Relaxed structures from a DFT study of the reaction N-AlMe(OiPr)* + NH3 + NH3 → N-Al(NH2)(OiPr)* + CH4 + NH3 (co-reactant's ligand exchange; following N-H* + AlMe2(OiPr) → N-AlMe(OiPr)* + CH4; the grafted Al is bonded to one N and one NH2 of the surface) on AlN(10-10), with one NH2 on each top Al and one H on each top N

They can include metastable forms and reference structures, such as a clean host or a free molecule. Learned potentials proposed many of the starting structures, and made any amorphous part.

A slab (Al49C4H51N62O), relaxed in r2SCAN+rVV10 with the first 72 atoms held:
167
Lattice="10.556 0 0 -4.6852 8.7729 0 0 0 32.5" pbc="T T F"
H 1.182 0.505 6
H 3.919 1.971 6
H 6.657 3.428 6
H -1.161 4.895 6
H 1.577 6.352 6
H 4.315 7.818 6
H 2.739 0.37 6.476
H 5.476 1.83 6.475
H 8.215 3.294 6.476
H 0.396 4.754 6.476
H 3.135 6.218 6.476
H 5.872 7.679 6.476
N 1.778 0.233 6.77
N 4.515 1.695 6.77
N 7.253 3.156 6.771
N -0.566 4.62 6.77
N 2.173 6.081 6.771
N 4.91 7.544 6.77
H 8.093 1.277 7.665
H 0.274 2.738 7.665
H 3.012 4.201 7.665
H 5.75 5.662 7.665
H -2.068 7.125 7.665
H 0.67 8.586 7.665
Al 1.391 0.721 8.49
Al 4.128 2.183 8.49
Al 6.866 3.645 8.49
Al -0.952 5.107 8.49
Al 1.786 6.569 8.49
Al 4.524 8.031 8.49
N 8.298 0.921 8.607
N 0.48 2.384 8.607
N 3.218 3.846 8.607
N 5.956 5.308 8.607
N -1.863 6.77 8.607
N 0.875 8.232 8.607
N 3.023 0.95 9.423
N 5.761 2.412 9.423
N -2.057 3.875 9.423
N 0.681 5.337 9.423
N 3.418 6.799 9.423
N -4.4 8.261 9.423
Al 6.633 0.752 9.457
Al 9.371 2.214 9.457
Al 1.553 3.676 9.457
Al 4.29 5.138 9.457
Al 7.028 6.6 9.457
Al -0.79 8.062 9.457
Al 0.003 0.001 11.213
N 6.924 0.212 11.232
Al 2.741 1.463 11.213
N -0.894 1.674 11.232
Al 5.479 2.925 11.213
N 1.843 3.136 11.232
Al -2.339 4.387 11.213
N 4.581 4.598 11.232
Al 0.398 5.849 11.213
N -3.237 6.06 11.232
Al 3.136 7.311 11.213
N -0.499 7.522 11.232
Al 5.278 0.001 12.131
N 1.648 0.213 12.116
Al 8.016 1.463 12.131
N 4.386 1.676 12.116
Al 0.198 2.925 12.131
N 7.124 3.138 12.116
Al 2.936 4.387 12.131
N -0.694 4.6 12.116
Al 5.673 5.849 12.131
N 2.043 6.062 12.116
Al -2.145 7.311 12.131
N 4.781 7.524 12.116
Al 1.378 0.735 13.912
N 8.292 0.944 13.92
Al 4.107 2.193 13.912
N 0.478 2.406 13.919
Al 6.841 3.653 13.909
N 3.213 3.866 13.919
Al -0.973 5.117 13.906
N 5.952 5.329 13.913
Al 1.765 6.579 13.903
N -1.864 6.794 13.918
Al 4.504 8.044 13.904
N 0.869 8.253 13.918
Al 6.642 0.733 14.817
N 3.02 0.95 14.83
Al -1.169 2.196 14.816
N 5.748 2.405 14.818
Al 1.57 3.648 14.823
N 8.486 3.864 14.8
Al 4.312 5.114 14.814
N 0.677 5.327 14.802
Al -3.513 6.579 14.812
N 3.413 6.789 14.798
Al -0.776 8.047 14.823
N -4.403 8.256 14.799
Al 0.001 0.028 16.571
N 6.914 0.216 16.603
Al 2.777 1.478 16.634
N -0.876 1.682 16.604
Al 5.449 2.915 16.613
N 1.857 3.125 16.62
Al 8.193 4.409 16.577
N 4.59 4.594 16.601
Al 0.378 5.877 16.573
N 7.31 6.062 16.593
Al 3.115 7.338 16.566
N -0.5 7.538 16.611
N 1.663 0.182 17.44
N 7.136 3.112 17.429
N -0.691 4.579 17.394
N 2.054 6.036 17.417
N 4.781 7.523 17.402
Al 5.279 0.002 17.544
Al 8.04 1.435 17.509
Al 0.211 2.933 17.535
Al 2.947 4.381 17.487
Al 5.679 5.855 17.526
Al -2.129 7.264 17.539
N 4.394 1.686 17.582
H -0.918 4.988 18.319
H 1.476 0.459 18.406
H 6.968 3.322 18.419
H 1.835 6.41 18.351
H 4.573 7.839 18.356
N 8.317 0.9 19.248
N -1.836 6.61 19.206
N 0.966 8.157 19.242
N 0.47 2.671 19.32
N 3.35 3.917 19.265
N 5.839 5.584 19.302
Al 4.228 2.203 19.426
H 4.069 4.606 19.537
H 9.25 1.091 19.6
H 1.882 8.457 19.567
H 6.109 4.711 19.733
H -2.669 6.333 19.716
H 1.208 2.167 19.787
H -1.12 6.929 19.839
H 7.66 1.347 19.88
H 2.571 4.054 19.908
H -0.3 2.771 19.967
H 5.391 6.175 20.002
H 0.315 8.375 19.986
O 5.813 2.615 20.109
H 2.594 0.242 20.26
H 0.96 6.281 20.424
H 0.645 4.68 20.487
C 3.166 1.077 20.674
H 3.703 7.911 20.706
N 1.114 5.438 20.981
H 8.255 2.735 21.196
N 3.931 7.078 21.249
H 2.472 1.682 21.269
H 7.523 4.34 21.301
H 3.103 6.485 21.269
H 3.839 0.628 21.417
C 6.098 2.719 21.498
C 7.486 3.322 21.699
H 6.099 1.704 21.933
H 5.051 4.583 21.859
H 0.618 5.567 21.856
H 4.06 3.143 22.142
C 5.063 3.559 22.242
H 4.11 7.378 22.2
H 7.732 3.363 22.762
H 5.303 3.597 23.308

A slab (Al49C4H51N62O), relaxed in r2SCAN+rVV10 with the first 72 atoms held:
167
Lattice="10.556 0 0 -4.6852 8.7729 0 0 0 32.5" pbc="T T F"
H 1.182 0.505 6
H 3.919 1.971 6
H 6.657 3.428 6
H -1.161 4.895 6
H 1.577 6.352 6
H 4.315 7.818 6
H 2.739 0.37 6.476
H 5.476 1.83 6.475
H 8.215 3.294 6.476
H 0.396 4.754 6.476
H 3.135 6.218 6.476
H 5.872 7.679 6.476
N 1.778 0.233 6.77
N 4.515 1.695 6.77
N 7.253 3.156 6.771
N -0.566 4.62 6.77
N 2.173 6.081 6.771
N 4.91 7.544 6.77
H 8.093 1.277 7.665
H 0.274 2.738 7.665
H 3.012 4.201 7.665
H 5.75 5.662 7.665
H -2.068 7.125 7.665
H 0.67 8.586 7.665
Al 1.391 0.721 8.49
Al 4.128 2.183 8.49
Al 6.866 3.645 8.49
Al -0.952 5.107 8.49
Al 1.786 6.569 8.49
Al 4.524 8.031 8.49
N 8.298 0.921 8.607
N 0.48 2.384 8.607
N 3.218 3.846 8.607
N 5.956 5.308 8.607
N -1.863 6.77 8.607
N 0.875 8.232 8.607
N 3.023 0.95 9.423
N 5.761 2.412 9.423
N -2.057 3.875 9.423
N 0.681 5.337 9.423
N 3.418 6.799 9.423
N -4.4 8.261 9.423
Al 6.633 0.752 9.457
Al 9.371 2.214 9.457
Al 1.553 3.676 9.457
Al 4.29 5.138 9.457
Al 7.028 6.6 9.457
Al -0.79 8.062 9.457
Al 0.003 0.001 11.213
N 6.924 0.212 11.232
Al 2.741 1.463 11.213
N -0.894 1.674 11.232
Al 5.479 2.925 11.213
N 1.843 3.136 11.232
Al -2.339 4.387 11.213
N 4.581 4.598 11.232
Al 0.398 5.849 11.213
N -3.237 6.06 11.232
Al 3.136 7.311 11.213
N -0.499 7.522 11.232
Al 5.278 0.001 12.131
N 1.648 0.213 12.116
Al 8.016 1.463 12.131
N 4.386 1.676 12.116
Al 0.198 2.925 12.131
N 7.124 3.138 12.116
Al 2.936 4.387 12.131
N -0.694 4.6 12.116
Al 5.673 5.849 12.131
N 2.043 6.062 12.116
Al -2.145 7.311 12.131
N 4.781 7.524 12.116
Al 1.378 0.735 13.909
N 8.292 0.944 13.921
Al 4.109 2.194 13.912
N 0.476 2.405 13.917
Al 6.841 3.653 13.911
N 3.211 3.865 13.917
Al -0.974 5.117 13.907
N 5.953 5.329 13.915
Al 1.764 6.581 13.901
N -1.864 6.794 13.922
Al 4.505 8.043 13.903
N 0.869 8.255 13.92
Al 6.643 0.736 14.82
N 3.02 0.949 14.827
Al -1.17 2.196 14.816
N 5.749 2.406 14.822
Al 1.568 3.649 14.818
N 8.487 3.866 14.806
Al 4.309 5.115 14.809
N 0.675 5.328 14.802
Al -3.512 6.577 14.818
N 3.41 6.79 14.793
Al -0.775 8.047 14.825
N -4.399 8.255 14.794
Al -0.008 0.023 16.564
N 6.91 0.224 16.609
Al 2.771 1.487 16.622
N -0.879 1.683 16.603
Al 5.452 2.911 16.622
N 1.847 3.131 16.614
Al 8.194 4.403 16.586
N 4.587 4.586 16.592
Al 0.382 5.881 16.572
N 7.314 6.055 16.606
Al 3.119 7.346 16.563
N -0.501 7.538 16.619
N 1.657 0.193 17.432
N 7.142 3.106 17.444
N -0.689 4.593 17.409
N 2.057 6.043 17.41
N 4.789 7.506 17.379
Al 5.276 0.008 17.55
Al 8.045 1.426 17.532
Al 0.197 2.932 17.528
Al 2.95 4.388 17.476
Al 5.666 5.846 17.52
Al -2.135 7.274 17.54
N 4.38 1.689 17.58
H -0.89 4.991 18.341
H 1.897 6.427 18.35
H 4.566 7.917 18.306
H 1.482 0.453 18.403
H 6.962 3.305 18.434
N 8.447 0.766 19.183
N -1.913 6.628 19.239
N 0.405 2.722 19.337
N 3.13 3.838 19.264
N 5.806 5.531 19.309
N 0.903 8.136 19.25
Al 4.13 2.197 19.415
H -2.773 6.161 19.54
H 2.162 3.611 19.551
H 5.882 4.575 19.644
H 0.224 7.465 19.592
H 9.203 1.207 19.689
H 7.725 0.515 19.84
H 5.04 5.942 19.839
H 0.749 1.923 19.851
H -0.244 3.214 19.94
H 3.444 4.6 19.872
H 5.738 0.032 19.996
H -1.632 7.224 20.005
O 5.713 2.581 20.076
H 2.362 0.361 20.197
H 2.578 7.122 20.428
C 3.065 1.062 20.655
H 8.189 2.686 20.887
N 3.23 6.571 20.987
H 6.369 7.049 21.007
H 7.493 4.286 21.201
H 3.712 0.452 21.296
H 2.48 1.703 21.326
H 3.965 7.199 21.316
C 6.108 2.644 21.436
C 7.505 3.242 21.528
H 6.145 1.618 21.844
H 2.721 6.26 21.807
N 6.128 7.605 21.826
H 5.06 4.478 21.888
H -3.765 8.372 21.862
H 4.128 3.018 22.261
C 5.127 3.457 22.275
H 7.875 3.206 22.555
H 6.33 7.02 22.63
H 5.459 3.505 23.315

A slab (Al49C4H51N62O), relaxed in r2SCAN+rVV10 with the first 72 atoms held:
167
Lattice="10.556 0 0 -4.6852 8.7729 0 0 0 32.5" pbc="T T F"
H 1.182 0.505 6
H 3.919 1.971 6
H 6.657 3.428 6
H -1.161 4.895 6
H 1.577 6.352 6
H 4.315 7.818 6
H 2.739 0.37 6.476
H 5.476 1.83 6.475
H 8.215 3.294 6.476
H 0.396 4.754 6.476
H 3.135 6.218 6.476
H 5.872 7.679 6.476
N 1.778 0.233 6.77
N 4.515 1.695 6.77
N 7.253 3.156 6.771
N -0.566 4.62 6.77
N 2.173 6.081 6.771
N 4.91 7.544 6.77
H 8.093 1.277 7.665
H 0.274 2.738 7.665
H 3.012 4.201 7.665
H 5.75 5.662 7.665
H -2.068 7.125 7.665
H 0.67 8.586 7.665
Al 1.391 0.721 8.49
Al 4.128 2.183 8.49
Al 6.866 3.645 8.49
Al -0.952 5.107 8.49
Al 1.786 6.569 8.49
Al 4.524 8.031 8.49
N 8.298 0.921 8.607
N 0.48 2.384 8.607
N 3.218 3.846 8.607
N 5.956 5.308 8.607
N -1.863 6.77 8.607
N 0.875 8.232 8.607
N 3.023 0.95 9.423
N 5.761 2.412 9.423
N -2.057 3.875 9.423
N 0.681 5.337 9.423
N 3.418 6.799 9.423
N -4.4 8.261 9.423
Al 6.633 0.752 9.457
Al 9.371 2.214 9.457
Al 1.553 3.676 9.457
Al 4.29 5.138 9.457
Al 7.028 6.6 9.457
Al -0.79 8.062 9.457
Al 0.003 0.001 11.213
N 6.924 0.212 11.232
Al 2.741 1.463 11.213
N -0.894 1.674 11.232
Al 5.479 2.925 11.213
N 1.843 3.136 11.232
Al -2.339 4.387 11.213
N 4.581 4.598 11.232
Al 0.398 5.849 11.213
N -3.237 6.06 11.232
Al 3.136 7.311 11.213
N -0.499 7.522 11.232
Al 5.278 0.001 12.131
N 1.648 0.213 12.116
Al 8.016 1.463 12.131
N 4.386 1.676 12.116
Al 0.198 2.925 12.131
N 7.124 3.138 12.116
Al 2.936 4.387 12.131
N -0.694 4.6 12.116
Al 5.673 5.849 12.131
N 2.043 6.062 12.116
Al -2.145 7.311 12.131
N 4.781 7.524 12.116
Al 1.373 0.735 13.906
N 8.296 0.943 13.918
Al 4.108 2.192 13.909
N 0.475 2.407 13.916
Al 6.843 3.656 13.907
N 3.213 3.867 13.92
Al -0.97 5.118 13.911
N 5.951 5.331 13.917
Al 1.766 6.579 13.907
N -1.867 6.79 13.919
Al 4.503 8.041 13.907
N 0.869 8.253 13.918
Al 6.647 0.734 14.81
N 3.014 0.942 14.81
Al -1.169 2.197 14.815
N 5.754 2.407 14.805
Al 1.566 3.653 14.819
N 8.489 3.868 14.807
Al 4.309 5.115 14.819
N 0.678 5.333 14.816
Al -3.513 6.578 14.819
N 3.411 6.788 14.808
Al -0.778 8.042 14.816
N -4.403 8.254 14.801
Al -0.002 0.031 16.569
N 6.923 0.203 16.596
Al 2.764 1.496 16.601
N -0.882 1.681 16.601
Al 5.443 2.924 16.598
N 1.836 3.131 16.605
Al 8.19 4.405 16.585
N 4.591 4.603 16.608
Al 0.396 5.868 16.601
N 7.31 6.062 16.612
Al 3.118 7.319 16.587
N -0.499 7.522 16.608
N 1.665 0.194 17.433
N 7.129 3.106 17.422
N -0.698 4.585 17.42
N 4.79 7.528 17.412
Al 5.26 0.037 17.459
Al 8.034 1.433 17.509
N 4.38 1.69 17.481
Al 0.202 2.928 17.537
Al 2.963 4.334 17.515
Al 5.664 5.85 17.538
N 2.066 6.021 17.465
Al -2.132 7.277 17.534
H 1.495 0.473 18.401
H 6.948 3.318 18.411
H -0.862 4.975 18.358
H 4.572 7.868 18.356
H 1.992 6.313 18.454
N 3.297 3.676 19.236
N -1.859 6.667 19.24
N 8.319 0.918 19.255
N 0.378 2.631 19.322
N 5.709 5.519 19.329
N 0.627 8.704 19.311
Al 4.3 1.869 19.438
H 9.205 1.329 19.554
H -2.562 6.006 19.552
H 2.411 3.618 19.736
H 3.879 4.346 19.734
H 5.889 4.603 19.732
H 0.183 7.893 19.727
H 1.559 8.725 19.706
H 1.006 2.029 19.831
H 7.618 1.339 19.862
H -0.133 3.188 19.994
H 6.042 6.236 19.961
H -1.67 7.273 20.026
O 5.767 2.648 20.125
H 2.277 0.359 20.291
H 3.807 6.252 20.262
H 3.204 7.753 20.264
N 2.94 6.775 20.394
C 2.982 1.073 20.733
H 5.148 8.607 21.017
H 8.237 2.776 21.171
H 2.383 1.796 21.298
H 7.447 4.35 21.357
H 2.659 6.661 21.361
H 3.541 0.493 21.479
C 6.086 2.679 21.507
C 7.458 3.315 21.71
H -3.937 8.687 21.739
H 6.125 1.645 21.894
N 5.641 8.465 21.892
H 5.004 4.49 21.976
H 5.582 7.478 22.117
H 4.048 3.013 22.192
C 5.04 3.448 22.311
H 7.726 3.32 22.768
H 5.29 3.443 23.374

A slab (Al49C4H51N62O), relaxed in r2SCAN+rVV10 with the first 72 atoms held:
167
Lattice="10.556 0 0 -4.6852 8.7729 0 0 0 32.5" pbc="T T F"
H 1.182 0.505 6
H 3.92 1.971 6
H 6.657 3.428 6
H -1.161 4.895 6
H 1.577 6.352 6
H 4.315 7.818 6
H 2.739 0.37 6.476
H 5.476 1.83 6.475
H 8.215 3.294 6.476
H 0.396 4.754 6.476
H 3.135 6.218 6.476
H 5.872 7.679 6.476
N 1.778 0.233 6.77
N 4.515 1.695 6.77
N 7.253 3.156 6.77
N -0.566 4.62 6.77
N 2.173 6.081 6.771
N 4.91 7.544 6.77
H 8.093 1.277 7.665
H 0.274 2.738 7.665
H 3.012 4.201 7.665
H 5.75 5.662 7.665
H -2.068 7.125 7.665
H 0.67 8.586 7.665
Al 1.391 0.721 8.49
Al 4.128 2.183 8.49
Al 6.866 3.645 8.49
Al -0.952 5.107 8.49
Al 1.786 6.569 8.49
Al 4.524 8.031 8.49
N 8.298 0.921 8.608
N 0.48 2.384 8.607
N 3.218 3.846 8.607
N 5.956 5.308 8.607
N -1.863 6.77 8.607
N 0.875 8.232 8.607
N 3.023 0.95 9.423
N 5.761 2.412 9.423
N -2.057 3.875 9.423
N 0.681 5.337 9.423
N 3.418 6.799 9.423
N -4.4 8.261 9.423
Al 6.633 0.752 9.457
Al 9.371 2.214 9.457
Al 1.553 3.676 9.457
Al 4.29 5.138 9.457
Al 7.028 6.6 9.457
Al -0.79 8.062 9.457
Al 0.003 0.001 11.213
N 6.924 0.212 11.232
Al 2.741 1.463 11.213
N -0.894 1.674 11.232
Al 5.479 2.925 11.213
N 1.844 3.136 11.232
Al -2.339 4.387 11.213
N 4.581 4.598 11.232
Al 0.398 5.849 11.213
N -3.237 6.06 11.232
Al 3.136 7.311 11.213
N -0.499 7.522 11.232
Al 5.278 0.001 12.131
N 1.648 0.214 12.116
Al 8.016 1.463 12.131
N 4.386 1.676 12.116
Al 0.198 2.925 12.131
N 7.124 3.138 12.116
Al 2.936 4.387 12.131
N -0.694 4.6 12.116
Al 5.673 5.849 12.131
N 2.043 6.062 12.116
Al -2.145 7.311 12.131
N 4.781 7.524 12.116
Al 1.374 0.735 13.906
N 8.295 0.942 13.918
Al 4.108 2.193 13.909
N 0.476 2.407 13.915
Al 6.844 3.655 13.909
N 3.214 3.868 13.919
Al -0.97 5.118 13.91
N 5.951 5.33 13.918
Al 1.765 6.58 13.907
N -1.866 6.79 13.92
Al 4.503 8.04 13.907
N 0.87 8.253 13.918
Al 6.646 0.734 14.812
N 3.015 0.944 14.811
Al -1.169 2.196 14.815
N 5.753 2.407 14.808
Al 1.567 3.654 14.817
N -2.065 3.869 14.809
Al 4.308 5.113 14.822
N 0.677 5.334 14.816
Al -3.512 6.576 14.818
N 3.409 6.787 14.81
Al -0.777 8.043 14.816
N -4.401 8.252 14.799
Al -0.003 0.029 16.566
N 6.92 0.204 16.598
Al 2.764 1.5 16.601
N -0.884 1.675 16.597
Al 5.444 2.923 16.603
N 1.838 3.136 16.599
Al 8.193 4.402 16.588
N 4.588 4.601 16.612
Al 0.393 5.869 16.597
N 7.312 6.06 16.611
Al 3.121 7.326 16.587
N -0.498 7.523 16.609
N 1.666 0.196 17.426
N 7.132 3.106 17.421
N -0.691 4.585 17.426
N 4.793 7.526 17.41
Al 5.263 0.037 17.472
Al 8.036 1.431 17.515
N 4.377 1.69 17.494
Al 0.202 2.91 17.537
Al 2.961 4.33 17.522
Al 5.664 5.849 17.538
N 2.066 6.024 17.469
Al -2.135 7.281 17.526
H 1.511 0.486 18.392
H 6.947 3.31 18.411
H -0.836 4.916 18.385
H 1.926 6.331 18.438
H 4.575 7.877 18.352
N 8.31 0.889 19.248
N 0.317 2.586 19.315
N 3.289 3.7 19.253
N 5.705 5.516 19.328
N -1.883 6.736 19.266
N 0.633 8.662 19.318
Al 4.298 1.893 19.445
H -2.521 5.993 19.537
H 9.156 1.354 19.588
H 3.865 4.386 19.739
H 5.87 4.593 19.725
H 0.059 7.923 19.711
H 7.563 1.241 19.84
H 0.864 1.881 19.784
H 2.412 3.639 19.767
H 1.537 8.57 19.768
H 0.31 3.407 19.924
H 6.078 6.217 19.953
H -1.924 7.418 20.014
O 5.771 2.673 20.099
H 2.213 0.448 20.346
H -0.246 5.815 20.442
H 3.969 6.361 20.449
H 3.462 7.9 20.394
C 2.994 1.103 20.753
H 8.288 3.066 20.778
H 1.35 5.907 20.846
N 3.236 6.982 20.793
N 0.527 5.299 20.863
H 2.459 1.864 21.332
C 6.247 2.645 21.431
H 7.399 4.475 21.382
H 3.537 0.482 21.477
C 7.57 3.404 21.527
H 6.427 1.596 21.731
H 0.286 5.153 21.836
H 3.366 7.058 21.796
H 5.035 4.287 22.121
H 4.293 2.7 22.384
C 5.234 3.248 22.4
H 8.018 3.269 22.514
H 5.621 3.238 23.421

A slab (Al49C4H45N60O), relaxed in r2SCAN+rVV10 with the first 72 atoms held:
159
Lattice="10.556 0 0 -4.6852 8.7729 0 0 0 32.5" pbc="T T F"
H 1.182 0.505 6
H 3.92 1.971 6
H 6.657 3.428 6
H -1.161 4.895 6
H 1.577 6.352 6
H 4.315 7.818 6
H 2.739 0.37 6.476
H 5.476 1.83 6.475
H 8.215 3.294 6.476
H 0.396 4.754 6.476
H 3.135 6.218 6.476
H 5.872 7.679 6.476
N 1.778 0.233 6.77
N 4.515 1.695 6.77
N 7.253 3.156 6.77
N -0.566 4.62 6.77
N 2.173 6.081 6.771
N 4.91 7.544 6.77
H 8.093 1.277 7.665
H 0.274 2.738 7.665
H 3.012 4.201 7.665
H 5.75 5.662 7.665
H -2.068 7.125 7.665
H 0.67 8.586 7.665
Al 1.391 0.721 8.49
Al 4.128 2.183 8.49
Al 6.866 3.645 8.49
Al -0.952 5.107 8.49
Al 1.786 6.569 8.49
Al 4.524 8.031 8.49
N 8.298 0.921 8.608
N 0.48 2.384 8.607
N 3.218 3.846 8.607
N 5.956 5.308 8.607
N -1.863 6.77 8.607
N 0.875 8.232 8.607
N 3.023 0.95 9.423
N 5.761 2.412 9.423
N -2.057 3.875 9.423
N 0.681 5.337 9.423
N 3.418 6.799 9.423
N -4.4 8.261 9.423
Al 6.633 0.752 9.457
Al 9.371 2.214 9.457
Al 1.553 3.676 9.457
Al 4.29 5.138 9.457
Al 7.028 6.6 9.457
Al -0.79 8.062 9.457
Al 0.003 0.001 11.213
N 6.924 0.212 11.232
Al 2.741 1.463 11.213
N -0.894 1.674 11.232
Al 5.479 2.925 11.213
N 1.844 3.136 11.232
Al -2.339 4.387 11.213
N 4.581 4.598 11.232
Al 0.398 5.849 11.213
N -3.237 6.06 11.232
Al 3.136 7.311 11.213
N -0.499 7.522 11.232
Al 5.278 0.001 12.131
N 1.648 0.214 12.116
Al 8.016 1.463 12.131
N 4.386 1.676 12.116
Al 0.198 2.925 12.131
N 7.124 3.138 12.116
Al 2.936 4.387 12.131
N -0.694 4.6 12.116
Al 5.673 5.849 12.131
N 2.043 6.062 12.116
Al -2.145 7.311 12.131
N 4.781 7.524 12.116
Al 1.377 0.735 13.909
N 8.294 0.945 13.921
Al 4.108 2.193 13.911
N 0.476 2.405 13.917
Al 6.842 3.653 13.911
N 3.214 3.866 13.92
Al -0.975 5.117 13.907
N 5.953 5.329 13.916
Al 1.765 6.579 13.902
N -1.867 6.793 13.921
Al 4.505 8.044 13.904
N 0.869 8.253 13.919
Al 6.643 0.735 14.817
N 3.02 0.948 14.823
Al -1.169 2.198 14.818
N 5.748 2.406 14.817
Al 1.568 3.649 14.818
N 8.487 3.868 14.807
Al 4.312 5.113 14.816
N 0.675 5.327 14.8
Al -3.514 6.578 14.819
N 3.414 6.788 14.794
Al -0.776 8.046 14.822
N -4.401 8.256 14.798
Al -0.004 0.032 16.566
N 6.917 0.221 16.601
Al 2.777 1.483 16.621
N -0.877 1.687 16.607
Al 5.452 2.908 16.617
N 1.851 3.125 16.61
Al 8.19 4.406 16.587
N 4.592 4.587 16.606
Al 0.382 5.878 16.571
N 7.303 6.059 16.61
Al 3.117 7.341 16.563
N -0.506 7.534 16.612
N 1.661 0.192 17.434
N 7.137 3.109 17.436
N -0.691 4.59 17.41
N 2.062 6.029 17.402
N 4.784 7.527 17.392
Al 8.041 1.434 17.522
Al 0.208 2.934 17.536
Al 2.949 4.374 17.483
Al 5.654 5.856 17.535
Al -2.137 7.273 17.533
Al 0.6 8.768 17.54
N 4.391 1.673 17.566
H -0.876 4.993 18.342
H 1.847 6.435 18.325
H 4.543 7.882 18.33
H 1.491 0.46 18.404
H 6.954 3.317 18.425
N 8.376 0.846 19.226
N -1.897 6.64 19.233
N 0.93 8.16 19.222
N 0.445 2.716 19.334
N 3.226 3.828 19.26
N 5.679 5.542 19.321
Al 4.194 2.137 19.418
H 9.247 1.209 19.602
H -2.699 6.109 19.562
H 2.305 3.731 19.696
H 3.768 4.56 19.726
H 1.787 8.323 19.728
H 0.932 1.996 19.846
H 5.864 4.65 19.764
H 0.315 7.572 19.762
H 7.659 1.066 19.907
H -0.204 3.163 19.969
H 5.756 6.286 19.999
H -1.603 7.23 19.999
O 5.746 2.659 20.076
H 2.378 0.35 20.235
C 3.097 1.052 20.667
H 8.236 2.941 20.784
H 3.754 0.447 21.302
H 2.527 1.7 21.343
H 7.423 4.406 21.349
C 6.191 2.628 21.421
C 7.539 3.334 21.525
H 6.321 1.576 21.728
H 5.035 4.326 22.081
H 4.227 2.771 22.347
C 5.19 3.282 22.367
H 7.972 3.198 22.519
H 5.562 3.263 23.394

A slab (Al49C3H44N61O), relaxed in r2SCAN+rVV10 with the first 72 atoms held:
158
Lattice="10.556 0 0 -4.6852 8.7729 0 0 0 32.5" pbc="T T F"
H 1.182 0.505 6
H 3.919 1.971 6
H 6.657 3.428 6
H -1.161 4.895 6
H 1.577 6.352 6
H 4.315 7.818 6
H 2.739 0.37 6.476
H 5.476 1.83 6.475
H 8.215 3.294 6.476
H 0.396 4.754 6.476
H 3.135 6.218 6.476
H 5.872 7.679 6.476
N 1.778 0.233 6.77
N 4.515 1.695 6.77
N 7.253 3.156 6.771
N -0.566 4.62 6.77
N 2.173 6.081 6.771
N 4.91 7.544 6.77
H 8.093 1.277 7.665
H 0.274 2.738 7.665
H 3.012 4.201 7.665
H 5.75 5.662 7.665
H -2.068 7.125 7.665
H 0.67 8.586 7.665
Al 1.391 0.721 8.49
Al 4.128 2.183 8.49
Al 6.866 3.645 8.49
Al -0.952 5.107 8.49
Al 1.786 6.569 8.49
Al 4.524 8.031 8.49
N 8.298 0.921 8.607
N 0.48 2.384 8.607
N 3.218 3.846 8.607
N 5.956 5.308 8.607
N -1.863 6.77 8.607
N 0.875 8.232 8.607
N 3.023 0.95 9.423
N 5.761 2.412 9.423
N -2.057 3.875 9.423
N 0.681 5.337 9.423
N 3.418 6.799 9.423
N -4.4 8.261 9.423
Al 6.633 0.752 9.457
Al 9.371 2.214 9.457
Al 1.553 3.676 9.457
Al 4.29 5.138 9.457
Al 7.028 6.6 9.457
Al -0.79 8.062 9.457
Al 0.003 0.001 11.213
N 6.924 0.212 11.232
Al 2.741 1.463 11.213
N -0.894 1.674 11.232
Al 5.479 2.925 11.213
N 1.843 3.136 11.232
Al -2.339 4.387 11.213
N 4.581 4.598 11.232
Al 0.398 5.849 11.213
N -3.237 6.06 11.232
Al 3.136 7.311 11.213
N -0.499 7.522 11.232
Al 5.278 0.001 12.131
N 1.648 0.213 12.116
Al 8.016 1.463 12.131
N 4.386 1.676 12.116
Al 0.198 2.925 12.131
N 7.124 3.138 12.116
Al 2.936 4.387 12.131
N -0.694 4.6 12.116
Al 5.673 5.849 12.131
N 2.043 6.062 12.116
Al -2.145 7.311 12.131
N 4.781 7.524 12.116
Al 1.372 0.735 13.907
N 8.295 0.943 13.919
Al 4.109 2.193 13.908
N 0.475 2.407 13.918
Al 6.845 3.657 13.907
N 3.213 3.867 13.92
Al -0.972 5.117 13.91
N 5.951 5.331 13.916
Al 1.765 6.579 13.906
N -1.868 6.79 13.919
Al 4.505 8.042 13.909
N 0.87 8.253 13.917
Al 6.646 0.734 14.81
N 3.015 0.945 14.808
Al -1.169 2.195 14.818
N 5.755 2.408 14.805
Al 1.568 3.652 14.821
N -2.066 3.868 14.811
Al 4.308 5.114 14.819
N 0.678 5.33 14.813
Al 7.04 6.579 14.818
N 3.409 6.788 14.808
Al -0.779 8.044 14.813
N -4.403 8.257 14.808
Al 0.003 0.035 16.584
N 6.919 0.205 16.597
Al 2.761 1.495 16.599
N -0.885 1.684 16.607
Al 5.448 2.925 16.597
N 1.836 3.136 16.611
Al 8.186 4.405 16.589
N 4.589 4.6 16.605
Al 0.39 5.869 16.589
N 7.305 6.058 16.606
Al 3.124 7.329 16.583
N -0.496 7.521 16.603
N 1.671 0.199 17.432
N 7.131 3.105 17.43
N -0.701 4.595 17.43
N 4.791 7.527 17.411
Al 5.259 0.034 17.465
Al 8.034 1.43 17.521
N 4.383 1.69 17.48
Al 0.198 2.928 17.541
Al 2.973 4.331 17.523
Al 5.662 5.851 17.543
N 2.067 6.022 17.463
Al -2.139 7.279 17.521
H 1.598 0.458 18.422
H 6.941 3.321 18.417
H -0.849 4.965 18.377
H 1.901 6.346 18.419
H 4.551 7.855 18.356
N 8.296 0.835 19.237
N 0.422 2.681 19.332
N 3.256 3.67 19.256
N 5.701 5.499 19.315
N -1.882 6.756 19.262
N 0.61 8.648 19.319
Al 4.288 1.885 19.411
H -2.563 6.056 19.546
H 9.204 1.089 19.615
H 2.327 3.545 19.669
H 5.819 4.585 19.739
H 0.067 7.868 19.683
H 0.895 1.899 19.768
H 3.769 4.361 19.801
H 1.522 8.619 19.762
H 7.615 1.195 19.895
H -1.988 7.513 19.93
H -0.264 3.047 19.978
H 5.824 6.221 20.009
O 5.754 2.636 20.101
N 2.966 1.097 20.446
H 3.266 0.337 21.045
H 2.416 1.712 21.033
H 8.234 2.881 20.955
H 7.388 4.374 21.379
C 6.142 2.61 21.46
C 7.486 3.312 21.622
H 6.257 1.559 21.786
H 4.974 4.318 22.076
H 4.136 2.767 22.268
C 5.099 3.269 22.359
H 7.848 3.229 22.649
H 5.41 3.233 23.406
